Relaxed structures: amorphous As44Ge16P7Se33

A learned potential made each cell by melting and quenching, and DFT then relaxed it at 0 K.

A cell of the glass, with its volume free (As43Ge16P7Se32), relaxed in r2SCAN+rVV10:
98
Lattice="13.9316 0 0 0 13.9316 0 0 0 13.9316" pbc="T T T"
As 5.533 4.478 0.015
Se 12.373 12.624 0.133
As 4.519 2.174 0.188
Se 3.316 5.456 0.173
As 7.106 8.564 0.319
Ge 3.594 9.29 0.255
Se 8.534 3.199 0.393
As 1.478 10.502 0.711
Se 6.197 0.527 0.843
As 5.614 10.585 0.793
As 10.56 9.113 0.96
As 11.647 4.219 1.146
As 0.426 8.234 1.056
Se 1.876 0.478 1.424
Se 0.038 4.742 1.395
Ge 8.623 5.3 1.593
Ge 3.581 7.274 1.702
Ge 11.063 11.369 1.694
As 3.858 12.571 2.004
Ge 7.74 1.814 2.133
As 2.927 2.566 2.07
P 9.031 12.485 2.086
As 8.572 8.411 2.344
Ge 6.294 4.9 2.35
As 12.367 8.488 2.586
Se 9.766 0.607 2.713
As 10.717 5.73 2.869
Se 1.648 7.55 3.028
As 2.355 10.888 2.983
Se 5.218 6.777 3.36
Se 12.429 10.727 3.576
As 1.545 13.242 3.649
As 7.174 9.92 3.758
Ge 4.319 1.842 3.99
Se 13.895 2.03 3.989
As 6.581 3.003 3.966
As 8.817 11.651 4.292
As 3.944 13.334 4.343
Se 10.502 4.193 4.628
Se 7.103 13.189 4.975
As 11.97 1.661 5.406
Se 0.535 5.423 5.385
As 11.866 13.1 5.357
As 1.058 3.198 5.877
Se 11.78 7.508 5.953
As 8.522 0.908 6.091
As 3.546 2.987 6.098
P 6.997 6.577 6.059
Ge 7.264 8.943 6.057
Ge 12.181 5.119 6.405
As 3.916 8.311 6.641
As 0.076 13.416 6.59
Se 1.531 10.561 6.984
As 10.02 13.079 7.019
Se 9.192 9.721 7.211
P 5.496 9.906 7.314
As 5.079 6.253 7.378
Se 3.163 1.016 7.476
As 8.575 5.676 7.487
As 13.246 1.551 7.645
Ge 10.151 7.582 7.621
Se 7.056 0.672 8.016
Ge 11.102 0.752 8.504
Se 10.119 2.934 8.477
As 12.172 10.888 8.55
As 2.475 9.03 8.578
As 0.47 12.016 8.575
Se 0.642 7.446 8.698
As 6.499 9.174 9.313
Ge 8.185 2.12 9.533
P 5.776 6.934 9.498
P 7.742 5.97 9.699
Ge 12.924 8.85 9.722
Ge 3.392 1.744 9.772
As 0.784 4.208 9.783
Se 10.995 7.46 9.892
Se 3.174 4.067 10.103
Se 6.731 3.926 10.174
Se 3.43 11.756 10.41
As 13.759 1.99 10.582
As 10.994 11.546 10.655
Se 5.396 0.991 10.785
As 11.067 0.117 10.867
Ge 4.91 10.017 11.027
Se 1.731 0.637 11.095
Se 8.847 0.817 11.461
As 11.877 4.514 11.574
As 0.257 5.457 11.843
As 13.099 11.684 11.938
Se 13.551 9.302 12.022
Se 3.907 8.169 12.109
Ge 4.42 13.144 12.204
P 6.231 11.249 12.574
Se 8.216 10.033 12.655
As 12.762 2.489 12.827
Se 8.889 6.348 13.338
P 0.749 3.71 13.389
As 11.357 6.071 13.432

A cell of the glass, with its volume free (As45Ge16P7Se34), relaxed in r2SCAN+rVV10:
102
Lattice="14.0536 0 0 0 14.0536 0 0 0 14.0536" pbc="T T T"
As 9.616 3.45 0.129
Ge 3.398 5.46 0.092
As 13.948 11.979 0.107
P 12.404 1.006 0.428
As 8.368 6.442 0.357
Se 0.522 8.03 0.676
Se 4.881 12.099 0.812
Ge 12.336 7.185 0.937
As 5.042 8.493 0.941
Se 9.501 12.089 0.879
As 8.99 0.948 1.015
As 6.764 4.886 1.413
As 10.613 8.887 1.427
As 0.421 1.269 1.453
Se 4.003 1.475 1.793
As 3.131 13.289 1.963
Se 12.345 5.09 2.112
As 11.03 1.488 2.236
Se 3.269 5.75 2.434
As 5.449 6.641 2.547
As 9.051 7.405 2.578
As 7.538 1.603 3.04
Ge 10.381 11.938 2.969
As 13.928 13.636 3.321
Se 11.515 9.871 3.443
Ge 10.568 5.708 3.578
P 6.769 13.552 3.749
Se 7.24 10.122 3.801
As 11.539 13.899 3.95
Ge 3.509 2.349 3.998
Se 1.331 3.409 4.078
Se 8.653 4.498 4.31
P 8.293 12.037 4.311
Se 5.233 3.667 4.652
Ge 0.718 1.27 4.926
As 9.085 2.191 4.899
Se 1.038 9.008 5.079
Se 2.909 0.451 5.385
Se 11.926 6.051 5.472
Se 5.487 7.512 5.794
Ge 6.108 9.824 5.919
Se 4.12 11.14 5.949
As 6.261 13.983 6.071
As 7.125 2.256 6.438
As 13.647 12.125 6.523
As 13.332 9.696 6.584
As 8.284 12.605 6.634
Ge 2.669 9.422 6.768
Se 13.449 1.642 6.883
Se 0.925 5.511 7.109
Se 11.338 12.528 7.164
As 9.563 9.206 7.299
Ge 10.507 5.668 7.357
As 8.465 7.004 7.497
As 3.953 7.415 7.593
As 7.539 10.527 7.802
Ge 0.864 3.235 7.851
Se 3.122 2.533 7.96
As 1.203 12.363 8.538
As 10.391 3.442 8.584
As 1.091 9.879 8.576
As 8.136 2.287 8.785
Se 5.64 4.755 9.012
Se 11.922 6.894 8.977
As 8.392 13.953 9.188
Ge 14.041 5.908 9.263
Se 5.185 8.46 9.447
Ge 10.75 13.212 9.415
As 3.336 4.305 9.622
Ge 10.82 9.48 9.613
As 5.119 12.074 9.583
Ge 3.354 10.35 9.902
Ge 8.417 6.581 9.952
As 11.852 1.224 10.104
Se 0.014 3.666 10.058
As 13.545 12.232 10.292
As 5.228 1.453 10.578
As 10.051 4.777 10.646
As 6.019 6.336 10.727
Se 1.281 7.293 10.753
As 3.627 13.606 10.851
Se 10.183 11.533 10.971
Se 9.132 8.48 11.129
Se 3.527 2.861 11.525
As 6.586 11.501 11.522
As 13.686 0.292 11.553
As 8.146 13.464 11.672
As 8.718 3.034 11.838
P 10.461 1.44 12.001
As 0.263 10.605 12.067
Se 2.677 10.774 12.208
P 6.486 1.011 12.52
Se 12.049 6.556 12.693
As 5.174 13.122 12.739
Ge 0.347 6.573 12.849
P 12.24 13.282 13.146
P 11.733 2.762 13.24
Se 3.616 7.62 13.209
Se 1.33 4.466 13.468
Se 5.375 4.191 13.621
Se 7.127 8.491 13.865
As 1.649 13.754 14.037

A cell of the glass, with its volume free (As43Ge16P7Se32), relaxed in r2SCAN+rVV10:
98
Lattice="13.8805 0 0 0 13.8805 0 0 0 13.8805" pbc="T T T"
Ge 7.158 1.08 0.133
As 11.492 11.37 0.079
Se 5.902 9.743 0.249
As 12.757 1.013 0.256
Se 5.698 13.122 0.585
Ge 0.533 9.383 0.722
As 0.34 2.958 0.782
As 3.409 6.703 1.018
Se 11.767 5.741 1.07
Se 1.055 7.079 1.198
As 9.399 3.521 1.375
As 7.021 8.067 1.546
Ge 8.785 9.737 1.965
Se 7.736 1.975 2.215
As 2.822 0.62 2.317
As 12.191 0.483 2.512
Se 0.126 10.835 2.583
As 11.635 11.166 2.578
As 12.7 4.521 2.862
Se 10.764 8.867 2.871
As 5.117 13.722 2.875
As 11.142 2.635 2.952
As 3.696 8.08 3.11
As 2.815 2.886 3.336
Se 7.905 11.515 3.329
P 6.023 8.362 3.618
As 4.093 11.557 3.579
As 1.469 13.587 4.224
Se 7.668 5.084 4.306
As 1.168 5.806 4.501
As 6.155 10.517 4.633
As 0.838 2.084 4.671
As 3.599 6.232 4.78
As 7.885 7.444 4.931
P 10.589 2.432 5.213
As 0.084 7.962 5.177
Se 8.826 1.009 5.308
Se 4.223 2.615 5.341
As 2.139 9.286 5.289
Se 12.196 12.848 5.632
Se 10.817 6.459 5.744
As 3.304 12.708 5.716
Ge 9.497 4.444 5.773
As 1.447 11.225 6.612
Ge 10.092 13.348 6.632
As 2.25 2.444 6.703
Ge 1.275 4.741 6.746
As 3.518 7.818 6.73
Se 8.874 11.302 6.897
As 13.521 0.293 7.083
Se 7.181 7.57 7.148
Ge 6.449 5.108 7.187
P 0.032 7.817 7.51
Se 13.002 4.052 7.624
Ge 12.146 6.247 7.729
P 5.866 0.167 7.924
Se 8.589 4.011 7.889
As 1.893 6.616 8.227
As 12.332 10.352 8.504
As 5.761 11.723 8.54
As 2.328 10.147 8.671
P 2.771 13.55 8.817
As 12.593 12.834 8.856
As 10.456 0.13 8.991
P 4.307 1.196 9.127
Ge 9.231 11.858 9.204
As 7.33 0.571 9.808
Se 5.583 4.981 9.804
Se 11.393 7.075 9.875
As 3.735 11.747 9.956
Se 0.13 2.053 10.072
Se 7.687 8.358 10.227
As 0.335 10.143 10.175
Se 10.688 10.343 10.3
As 9.176 6.376 10.397
P 7.254 12.159 10.379
Ge 1.398 0.141 10.616
As 1.825 3.714 10.602
Se 3.95 8.1 11.146
As 13.554 12.382 11.078
As 5.217 0.472 11.181
As 7.307 3.903 11.198
Ge 6.031 6.972 11.171
Se 0.614 5.57 11.561
Se 11.274 3.574 11.742
Ge 5.801 2.442 12.481
Se 2.542 0.347 12.669
Se 9.139 0.402 12.798
Se 9.253 6.602 12.825
Ge 2.103 2.704 12.862
As 7.105 5.617 13.035
Ge 12.981 4.528 13.165
Se 12.465 9.231 13.297
Ge 10.613 2.148 13.525
Ge 3.895 8.644 13.466
Se 2.383 10.472 13.576
Se 9.209 10.776 13.739
Se 4.178 3.567 13.785

A cell of the glass, with its volume free (As45Ge16P7Se34), relaxed in r2SCAN+rVV10:
102
Lattice="13.9423 0 0 0 13.9423 0 0 0 13.9423" pbc="T T T"
Se 13.693 2.614 0.089
As 8.469 4.065 0.276
P 4.938 1.214 0.625
Se 7.145 9.402 0.642
P 2.725 1.627 0.751
As 6.782 5.651 1.196
As 3.056 5.559 1.313
As 0.608 5.543 1.503
As 12.473 9.704 1.499
P 10.248 9.064 1.706
As 10.73 6.791 1.908
As 4.478 11.061 1.893
Se 2.258 12.096 1.888
Ge 12.87 1.993 2.236
Ge 1.777 8.784 2.335
Se 11.503 0.058 2.502
As 6.046 3.604 2.531
Se 4.161 8.8 2.646
Se 7.735 13.351 2.71
Ge 8.445 6.452 2.787
Se 11.731 3.854 3.23
As 3.7 4.108 3.242
As 9.576 2.769 3.476
Se 0.846 6.909 3.482
As 1.043 10.865 3.531
Ge 8.246 11 3.467
Se 0.701 1.311 3.635
Se 4.378 0.33 4.025
Ge 4.481 11.875 4.192
Se 7.587 8.124 4.296
As 6.734 0.783 4.359
P 8.683 4.787 4.434
As 12.988 13.597 4.371
As 4.749 5.916 4.578
Se 10.496 11.325 4.612
As 6.475 4.076 4.934
As 11.668 7.006 5
Se 2.561 11.123 5.401
As 0.169 4.502 5.479
Se 6.416 11.116 5.534
Se 9.547 1.62 5.628
Ge 11.189 9.353 5.841
Ge 11.84 1.112 6.039
As 9.955 5.618 6.248
Ge 6.502 13.365 6.438
As 2.341 3.766 6.51
Ge 8.311 7.455 6.491
Se 3.443 5.886 6.636
As 0.839 8.216 6.605
As 13.192 6.377 6.909
Se 13.176 10.072 6.916
Se 12.805 3.091 7.002
As 9.25 9.576 7.324
As 4.292 0.072 7.388
Se 5.232 2.236 7.852
As 6.384 7.057 7.996
Se 8.252 13.639 8.01
Se 11.767 13.639 7.975
As 1.347 1.333 8.558
P 1.501 3.669 8.724
As 8.629 3.937 8.688
Ge 7.391 1.784 8.898
P 6.551 4.937 8.917
Ge 0.835 8.57 9.164
Se 2.482 11.73 9.326
Se 9.916 8.577 9.414
Ge 13.051 1.003 9.474
Se 6.536 10.479 9.706
As 4.372 13.174 9.731
As 11.502 5.981 9.817
Ge 7.51 8.305 9.79
Se 3.122 7.905 9.897
As 3.417 3.541 10.164
As 2.854 1.114 10.527
Se 12.015 2.917 10.512
Se 13.537 6.774 10.531
Ge 3.05 10.014 10.976
As 9.458 0.387 11.144
Se 7.126 1.044 11.207
As 6.415 5.282 11.289
Se 9.356 11.951 11.419
Se 13.101 13.547 11.422
As 8.642 4.111 11.509
Se 1.785 4.259 11.826
As 10.008 6.18 11.771
As 5.337 10.58 11.778
P 7.345 7.325 11.888
As 13.092 10.067 11.963
Ge 12.209 1.556 12.481
As 1.447 10.552 12.781
As 2.189 0.182 12.92
Se 5.302 2.955 13.043
As 5.586 8.419 12.964
Se 4.445 13.333 13.267
Se 10.064 1.111 13.391
As 9.329 9.309 13.515
As 13.034 8.111 13.604
Ge 3.131 3.707 13.697
As 9.866 11.725 13.731
As 1.523 8.237 13.829
As 12.357 11.596 13.825
As 10.658 5.168 13.938

A cell of the glass, with its volume free (As43Ge16P7Se32), relaxed in r2SCAN+rVV10:
98
Lattice="13.8388 0 0 0 13.8388 0 0 0 13.8388" pbc="T T T"
P 9.006 0.971 0.38
Ge 10.774 13.108 0.417
Se 12.636 0.901 0.51
Se 13.554 10.928 0.482
Ge 6.098 3.813 0.661
P 2.477 4.358 0.792
As 4.447 5.632 0.78
Ge 8.499 9.42 0.945
Se 2.734 12.691 1.035
Se 2.091 8.154 1.291
Se 5.114 1.808 1.567
Se 6.824 7.894 1.679
Ge 5.556 9.909 1.661
Se 7.432 11.43 1.723
Se 8.017 4.68 1.771
Se 10.631 9.233 1.915
As 2.972 2.625 2.296
Se 8.661 1.301 2.596
As 0.252 9.788 2.575
Ge 2.272 11.241 2.867
As 13.793 5.507 3.069
As 12.341 3.441 3.188
As 4.578 6.109 3.207
As 10.459 6.175 3.165
Se 4.163 9.938 3.574
As 10.432 13.74 3.555
Ge 6.94 5.327 3.817
P 3.336 4.257 3.983
Se 12.533 11.205 4.209
As 12.435 7.131 4.322
Se 2.066 13.077 4.338
As 8.624 7.203 4.513
As 9.294 11.659 4.463
Se 13.644 1.937 4.602
As 10.601 4.231 4.735
Se 6.58 3.171 4.858
Ge 1.189 4.854 5.187
As 6.988 12.31 5.279
As 6.725 9.832 5.442
Ge 0.327 12.072 5.615
P 4.586 3.78 5.728
Se 2.098 7.143 5.677
As 9.962 0.876 5.823
As 3.823 1.638 6.306
As 11.891 5.696 6.27
Ge 12.257 1.494 6.481
As 9.988 7.291 6.589
As 10.238 12.406 6.67
Se 1.407 10.287 6.804
As 5.407 6.969 6.997
As 4.969 9.408 7.179
As 8.354 9.852 7.385
Se 13.498 13.461 7.423
As 8.49 3.697 7.548
Se 4.254 12.511 7.482
As 3.124 6.136 7.567
As 7.951 12.291 7.609
Se 2.159 2.414 7.87
As 5.511 1.33 8.188
Ge 8.719 6.076 8.318
Se 12.432 2.944 8.395
As 2.313 11.898 8.42
Se 6.418 3.594 8.761
As 12.788 9.936 8.878
As 6.624 9.425 9.086
As 6.538 6.923 9.198
Ge 10.225 3.482 9.342
Ge 2.081 7.559 9.384
Se 13.52 7.703 9.351
As 3.768 2.277 9.7
Se 10.528 9.375 9.718
Se 3.034 9.704 10.005
Se 10.304 5.729 10.118
As 8.029 0.907 10.226
As 2.533 0.351 10.682
Se 13.568 11.319 10.819
As 10.119 1.845 11.164
As 1.485 4.265 11.152
Se 4.358 12.759 11.376
As 2.594 6.45 11.549
As 7.999 12.596 11.507
P 6.417 1.664 11.761
As 10.438 12.635 11.765
As 1.463 10.064 11.89
Ge 10.429 10.213 11.932
As 13.392 1.555 12.173
Se 13.241 3.985 12.332
P 7.207 3.572 12.414
Se 8.445 9.003 12.477
P 2.998 3.367 12.697
As 1.965 1.315 12.91
Ge 3.295 11.417 12.988
Se 12.714 7.178 13.128
Ge 1.163 7.722 13.079
As 9.382 3.075 13.163
Se 4.868 9.69 13.228
As 6.973 0.063 13.418
Ge 11.887 9.334 13.702

A cell of the glass, with its volume free (As45Ge16P7Se34), relaxed in r2SCAN+rVV10:
102
Lattice="14.082 0 0 0 14.082 0 0 0 14.082" pbc="T T T"
Se 11.538 9.762 0.206
As 9.244 10.58 0.243
Se 7.51 13.712 0.535
As 10.932 13.534 0.914
As 10.936 1.984 1.014
Se 5.697 9.994 1.092
As 8.063 4.34 1.169
Ge 2.981 13.075 1.172
As 1.374 11.15 1.397
Se 1.97 1.103 1.749
Se 11.966 6.112 1.839
Ge 0.192 6.691 1.885
Ge 6.535 12.058 1.912
Ge 13.917 0.185 2.027
Se 1.838 4.999 2.208
Se 9.21 2.642 2.52
P 13.739 12.029 2.711
Se 4.771 13.429 2.687
Se 7.941 7.501 2.828
As 12.584 2.045 2.873
Se 0.799 8.45 3.338
Ge 6.478 9.339 3.279
Se 7.601 11.33 3.938
Se 10.997 9.632 3.964
As 11.264 5.596 4.083
Se 4.271 2.32 4.288
As 11.321 0.509 4.352
Ge 9.764 7.596 4.418
As 3.784 6.936 4.57
Se 4.501 9.236 4.641
Ge 13.062 8.801 4.816
Ge 0.457 12.252 4.886
Se 7.782 0.604 5.214
As 5.82 5.625 5.209
Ge 2.127 1.445 5.35
Se 2.605 13.036 5.29
Se 13.188 14.037 5.803
As 12.552 6.681 5.88
As 11.081 2.319 6.02
As 4.147 3.971 5.984
As 8.591 2.662 6.146
Se 0.17 10.313 6.239
As 5.791 0.595 6.587
As 0.696 5.704 6.611
Se 2.523 7.32 6.626
Ge 9.225 7.675 6.843
Se 7.093 8.712 7.03
As 10.516 12.653 7.151
As 6.248 6.483 7.544
As 5.797 2.948 7.559
P 10.743 0.825 7.809
Se 8.511 5.594 7.823
Se 4.989 11.507 7.83
Se 2.875 0.824 7.924
As 11.123 8.662 7.997
Se 13.813 2.866 8.286
Se 8.448 12.11 8.266
Ge 7.277 0.103 8.531
As 8.889 1.989 8.589
Se 0.087 6.627 8.795
As 12.16 11.468 8.752
P 4.06 2.333 8.984
As 11.693 6.476 8.957
As 4.484 9.42 8.972
Ge 12.586 1.086 9.255
Se 13.805 13.147 9.31
Se 3.064 4.325 9.475
Se 2.106 9.647 9.547
As 4.285 12.597 9.857
As 9.774 9.185 10.223
Ge 1.018 3.33 10.273
As 6.275 13.788 10.729
As 10.705 11.442 10.757
Se 13.46 8.876 10.896
As 5.17 1.863 11.007
As 6.91 4.54 10.981
As 1.451 1.03 11.134
Se 5.401 7.416 11.237
As 11.426 7.556 11.25
As 4.939 10.51 11.157
Se 11.617 1.728 11.315
As 13.798 4.953 11.615
P 2.661 10.079 11.74
P 2.023 12.239 11.861
As 8.562 6.158 11.958
As 8.121 2.614 12.193
Ge 12.486 10.549 12.257
As 1.733 6.132 12.544
Se 8.197 9.625 12.5
Ge 13.631 1.549 12.638
As 3.376 1.343 12.697
As 5.389 4.837 12.895
P 3.705 13.079 13
As 6.625 7.078 13.22
As 9.332 12.867 13.249
As 9.602 4.326 13.296
Ge 0.237 11.832 13.347
As 13.563 3.719 13.753
Se 0.476 7.689 13.857
P 13.07 13.776 13.989
As 6.485 2.869 14.056
As 1.901 4.133 14.076
